Relaxed structures: Zr2GaN

In Zr2GaN, one Zr atom in 16 was replaced by Nb, Hf or Pb. All runs used one cell of 32 atoms, in which the atoms and the lattice relaxed.

Zr2GaN (P63/mmc), relaxed in PBEsol:
{"group": "P6_3/mmc", "cell": {"a": 3.233, "c": 13.927}, "sites": [["Ga", "2c", "1/3", "2/3", 0.25], ["N", "2a", 0, 0, 0], ["Zr", "4f", "1/3", "2/3", 0.59]]}

Zr2GaN (P63/mmc), relaxed in r2SCAN+SOC:
{"group": "P6_3/mmc", "cell": {"a": 3.264, "c": 13.972}, "sites": [["Ga", "2c", "1/3", "2/3", 0.25], ["N", "2a", 0, 0, 0], ["Zr", "4f", "1/3", "2/3", 0.5907]]}

Zr2GaN (P63/mmc), relaxed in HSE06:
{"group": "P6_3/mmc", "cell": {"a": 3.245, "c": 14.023}, "sites": [["Ga", "2c", "1/3", "2/3", 0.25], ["N", "2a", 0, 0, 0], ["Zr", "4f", "1/3", "2/3", 0.5897]]}

Nb substituting for Zr in Zr2GaN (P63/mmc), 1 in 16, relaxed in r2SCAN:
{"group": "P3m1", "cell": {"a": 6.503, "c": 13.948}, "sites": [["Ga", "1a", 0, 0, 0.2506], ["Ga", "1c", "2/3", "1/3", 0.7507], ["Ga", "3d", 0.0018, 0.5009, 0.2506], ["Ga", "3d", 0.1525, 0.3049, 0.7476], ["N", "1b", "1/3", "2/3", 0.5017], ["N", "1b", "1/3", "2/3", 0.9984], ["N", "3d", 0.335, 0.1675, 0.501], ["N", "3d", 0.3361, 0.168, 0.9997], ["Nb", "1a", 0, 0, 0.5854], ["Zr", "1a", 0, 0, 0.9128], ["Zr", "1c", "2/3", "1/3", 0.0907], ["Zr", "1c", "2/3", "1/3", 0.4102], ["Zr", "3d", 0.0002, 0.5001, 0.9066], ["Zr", "3d", 0.1663, 0.3326, 0.4108], ["Zr", "3d", 0.1672, 0.3344, 0.0906], ["Zr", "3d", 0.5, 0, 0.593]]}

Nb substituting for Zr in Zr2GaN (P63/mmc), 1 in 16, relaxed in PBEsol:
{"group": "P3m1", "cell": {"a": 6.442, "c": 13.902}, "sites": [["Ga", "1a", 0, 0, 0.2505], ["Ga", "1c", "2/3", "1/3", 0.7506], ["Ga", "3d", 0.0003, 0.5002, 0.2506], ["Ga", "3d", 0.1548, 0.3096, 0.7476], ["N", "1b", "1/3", "2/3", 0.5014], ["N", "1b", "1/3", "2/3", 0.9988], ["N", "3d", 0.3333, 0.1667, 0.5013], ["N", "3d", 0.3353, 0.1677, 0.9997], ["Nb", "1a", 0, 0, 0.5853], ["Zr", "1a", 0, 0, 0.9123], ["Zr", "1c", "2/3", "1/3", 0.0899], ["Zr", "1c", "2/3", "1/3", 0.4113], ["Zr", "3d", 0.0002, 0.5001, 0.5921], ["Zr", "3d", 0.0003, 0.5001, 0.9075], ["Zr", "3d", 0.1664, 0.3329, 0.4112], ["Zr", "3d", 0.1671, 0.3342, 0.0901]]}

Nb substituting for Zr in Zr2GaN (P63/mmc), 1 in 16, relaxed in r2SCAN+SOC:
{"group": "P3m1", "cell": {"a": 6.504, "c": 13.945}, "sites": [["Ga", "1a", 0, 0, 0.2506], ["Ga", "1c", "2/3", "1/3", 0.7506], ["Ga", "3d", 0.0017, 0.5009, 0.2506], ["Ga", "3d", 0.1524, 0.3049, 0.7476], ["N", "1b", "1/3", "2/3", 0.5017], ["N", "1b", "1/3", "2/3", 0.9984], ["N", "3d", 0.3351, 0.1676, 0.501], ["N", "3d", 0.3361, 0.1681, 0.9997], ["Nb", "1a", 0, 0, 0.5853], ["Zr", "1a", 0, 0, 0.9129], ["Zr", "1c", "2/3", "1/3", 0.0906], ["Zr", "1c", "2/3", "1/3", 0.4102], ["Zr", "3d", 0.0002, 0.5001, 0.9066], ["Zr", "3d", 0.1663, 0.3326, 0.4109], ["Zr", "3d", 0.1672, 0.3344, 0.0906], ["Zr", "3d", 0.5, 0, 0.593]]}

Nb substituting for Zr in Zr2GaN (P63/mmc), 1 in 16, relaxed in HSE06:
{"group": "P3m1", "cell": {"a": 6.465, "c": 14.0}, "sites": [["Ga", "1a", 0, 0, 0.2506], ["Ga", "1c", "2/3", "1/3", 0.7508], ["Ga", "3d", 0.001, 0.5005, 0.2506], ["Ga", "3d", 0.1554, 0.3107, 0.7476], ["N", "1b", "1/3", "2/3", 0.5014], ["N", "1b", "1/3", "2/3", 0.9989], ["N", "3d", 0.3343, 0.1671, 0.5009], ["N", "3d", 0.3354, 0.1677, 0.9997], ["Nb", "1a", 0, 0, 0.5851], ["Zr", "1a", 0, 0, 0.9127], ["Zr", "1c", "2/3", "1/3", 0.0896], ["Zr", "1c", "2/3", "1/3", 0.4115], ["Zr", "3d", 0.0001, 0.5001, 0.908], ["Zr", "3d", 0.1662, 0.3325, 0.4117], ["Zr", "3d", 0.167, 0.334, 0.0897], ["Zr", "3d", 0.5, 0, 0.5917]]}

Hf substituting for Zr in Zr2GaN (P63/mmc), 1 in 16, relaxed in r2SCAN:
{"group": "P3m1", "cell": {"a": 6.52, "c": 13.963}, "sites": [["Ga", "1a", 0, 0, 0.2499], ["Ga", "1c", "2/3", "1/3", 0.7498], ["Ga", "3d", 0.1612, 0.3225, 0.7493], ["Ga", "3d", 0.5026, 0.0052, 0.2502], ["Hf", "1a", 0, 0, 0.5885], ["N", "1b", "1/3", "2/3", 0.5005], ["N", "1b", "1/3", "2/3", 0.9995], ["N", "3d", 0.329, 0.1645, 0.5014], ["N", "3d", 0.3339, 0.167, 0.9998], ["Zr", "1a", 0, 0, 0.9106], ["Zr", "1c", "2/3", "1/3", 0.0897], ["Zr", "1c", "2/3", "1/3", 0.4112], ["Zr", "3d", 0.0003, 0.5002, 0.9082], ["Zr", "3d", 0.0006, 0.5003, 0.5914], ["Zr", "3d", 0.1669, 0.3338, 0.0908], ["Zr", "3d", 0.1671, 0.3341, 0.409]]}

Hf substituting for Zr in Zr2GaN (P63/mmc), 1 in 16, relaxed in PBEsol:
{"group": "P3m1", "cell": {"a": 6.46, "c": 13.918}, "sites": [["Ga", "1a", 0, 0, 0.2499], ["Ga", "1c", "2/3", "1/3", 0.7498], ["Ga", "3d", 0.1627, 0.3254, 0.7494], ["Ga", "3d", 0.5018, 0.0037, 0.2502], ["Hf", "1a", 0, 0, 0.5886], ["N", "1b", "1/3", "2/3", 0.5003], ["N", "1b", "1/3", "2/3", 0.9996], ["N", "3d", 0.3297, 0.1649, 0.5012], ["N", "3d", 0.3337, 0.1669, 0.9998], ["Zr", "1a", 0, 0, 0.9107], ["Zr", "1c", "2/3", "1/3", 0.0894], ["Zr", "1c", "2/3", "1/3", 0.4114], ["Zr", "3d", 0.0002, 0.5001, 0.9091], ["Zr", "3d", 0.0005, 0.5002, 0.5906], ["Zr", "3d", 0.1668, 0.3337, 0.0901], ["Zr", "3d", 0.1669, 0.3339, 0.4098]]}

Hf substituting for Zr in Zr2GaN (P63/mmc), 1 in 16, relaxed in r2SCAN+SOC:
{"group": "P3m1", "cell": {"a": 6.52, "c": 13.962}, "sites": [["Ga", "1a", 0, 0, 0.2499], ["Ga", "1c", "2/3", "1/3", 0.7498], ["Ga", "3d", 0.161, 0.322, 0.7493], ["Ga", "3d", 0.5023, 0.0046, 0.2502], ["Hf", "1a", 0, 0, 0.5884], ["N", "1b", "1/3", "2/3", 0.5005], ["N", "1b", "1/3", "2/3", 0.9995], ["N", "3d", 0.3289, 0.1645, 0.5015], ["N", "3d", 0.334, 0.167, 0.9997], ["Zr", "1a", 0, 0, 0.9106], ["Zr", "1c", "2/3", "1/3", 0.0898], ["Zr", "1c", "2/3", "1/3", 0.4111], ["Zr", "3d", 0.0003, 0.5002, 0.9081], ["Zr", "3d", 0.0006, 0.5003, 0.5915], ["Zr", "3d", 0.1669, 0.3338, 0.0908], ["Zr", "3d", 0.1671, 0.3341, 0.4091]]}

Hf substituting for Zr in Zr2GaN (P63/mmc), 1 in 16, relaxed in HSE06:
{"group": "P3m1", "cell": {"a": 6.485, "c": 14.016}, "sites": [["Ga", "1a", 0, 0, 0.2499], ["Ga", "1c", "2/3", "1/3", 0.7498], ["Ga", "3d", 0.1637, 0.3274, 0.7496], ["Ga", "3d", 0.5016, 0.0031, 0.2501], ["Hf", "1a", 0, 0, 0.5886], ["N", "1b", "1/3", "2/3", 0.5002], ["N", "1b", "1/3", "2/3", 0.9997], ["N", "3d", 0.3297, 0.1648, 0.5011], ["N", "3d", 0.3336, 0.1668, 0.9998], ["Zr", "1a", 0, 0, 0.9108], ["Zr", "1c", "2/3", "1/3", 0.0891], ["Zr", "1c", "2/3", "1/3", 0.4116], ["Zr", "3d", 0.0002, 0.5001, 0.9095], ["Zr", "3d", 0.0004, 0.5002, 0.5901], ["Zr", "3d", 0.1668, 0.3336, 0.0898], ["Zr", "3d", 0.167, 0.3339, 0.4101]]}

Pb substituting for Zr in Zr2GaN (P63/mmc), 1 in 16, relaxed in r2SCAN:
{"group": "P3m1", "cell": {"a": 6.543, "c": 14.197}, "sites": [["Ga", "1a", 0, 0, 0.2489], ["Ga", "1c", "2/3", "1/3", 0.7484], ["Ga", "3d", 0.0224, 0.5112, 0.2477], ["Ga", "3d", 0.1958, 0.3916, 0.7589], ["N", "1b", "1/3", "2/3", 0.0027], ["N", "1b", "1/3", "2/3", 0.4972], ["N", "3d", 0.3312, 0.1656, 0.0021], ["N", "3d", 0.354, 0.177, 0.4842], ["Pb", "1a", 0, 0, 0.6449], ["Zr", "1a", 0, 0, 0.906], ["Zr", "1c", "2/3", "1/3", 0.0947], ["Zr", "1c", "2/3", "1/3", 0.3951], ["Zr", "3d", 0.1646, 0.3291, 0.4087], ["Zr", "3d", 0.1659, 0.3317, 0.0898], ["Zr", "3d", 0.5018, 0.0036, 0.9151], ["Zr", "3d", 0.5035, 0.007, 0.5808]]}

Pb substituting for Zr in Zr2GaN (P63/mmc), 1 in 16, relaxed in PBEsol:
{"group": "P3m1", "cell": {"a": 6.479, "c": 14.141}, "sites": [["Ga", "1a", 0, 0, 0.2488], ["Ga", "1c", "2/3", "1/3", 0.7484], ["Ga", "3d", 0.0171, 0.5085, 0.2478], ["Ga", "3d", 0.1944, 0.3888, 0.7588], ["N", "1b", "1/3", "2/3", 0.0025], ["N", "1b", "1/3", "2/3", 0.4969], ["N", "3d", 0.3312, 0.1656, 0.0019], ["N", "3d", 0.35, 0.175, 0.4861], ["Pb", "1a", 0, 0, 0.64], ["Zr", "1a", 0, 0, 0.9077], ["Zr", "1c", "2/3", "1/3", 0.0931], ["Zr", "1c", "2/3", "1/3", 0.3976], ["Zr", "3d", 0.1651, 0.3301, 0.4087], ["Zr", "3d", 0.166, 0.3321, 0.0895], ["Zr", "3d", 0.5016, 0.0032, 0.9152], ["Zr", "3d", 0.5028, 0.0057, 0.5804]]}

Pb substituting for Zr in Zr2GaN (P63/mmc), 1 in 16, relaxed in r2SCAN+SOC:
{"group": "P3m1", "cell": {"a": 6.543, "c": 14.193}, "sites": [["Ga", "1a", 0, 0, 0.2488], ["Ga", "1c", "2/3", "1/3", 0.7485], ["Ga", "3d", 0.023, 0.5115, 0.2477], ["Ga", "3d", 0.1961, 0.3921, 0.7589], ["N", "1b", "1/3", "2/3", 0.0027], ["N", "1b", "1/3", "2/3", 0.4973], ["N", "3d", 0.3312, 0.1656, 0.0021], ["N", "3d", 0.3544, 0.1772, 0.4841], ["Pb", "1a", 0, 0, 0.6469], ["Zr", "1a", 0, 0, 0.9058], ["Zr", "1c", "2/3", "1/3", 0.0947], ["Zr", "1c", "2/3", "1/3", 0.3947], ["Zr", "3d", 0.1645, 0.329, 0.4088], ["Zr", "3d", 0.1659, 0.3317, 0.0897], ["Zr", "3d", 0.5018, 0.0036, 0.915], ["Zr", "3d", 0.5037, 0.0073, 0.5808]]}

Pb substituting for Zr in Zr2GaN (P63/mmc), 1 in 16, relaxed in HSE06:
{"group": "P3m1", "cell": {"a": 6.502, "c": 14.269}, "sites": [["Ga", "1a", 0, 0, 0.249], ["Ga", "1c", "2/3", "1/3", 0.7483], ["Ga", "3d", 0.017, 0.5085, 0.2476], ["Ga", "3d", 0.1939, 0.3877, 0.7596], ["N", "1b", "1/3", "2/3", 0.0026], ["N", "1b", "1/3", "2/3", 0.4967], ["N", "3d", 0.3306, 0.1653, 0.0023], ["N", "3d", 0.3532, 0.1766, 0.4845], ["Pb", "1a", 0, 0, 0.6423], ["Zr", "1a", 0, 0, 0.9073], ["Zr", "1c", "2/3", "1/3", 0.0931], ["Zr", "1c", "2/3", "1/3", 0.3967], ["Zr", "3d", 0.1649, 0.3298, 0.4091], ["Zr", "3d", 0.166, 0.3319, 0.0894], ["Zr", "3d", 0.5016, 0.0031, 0.9159], ["Zr", "3d", 0.5032, 0.0063, 0.5796]]}
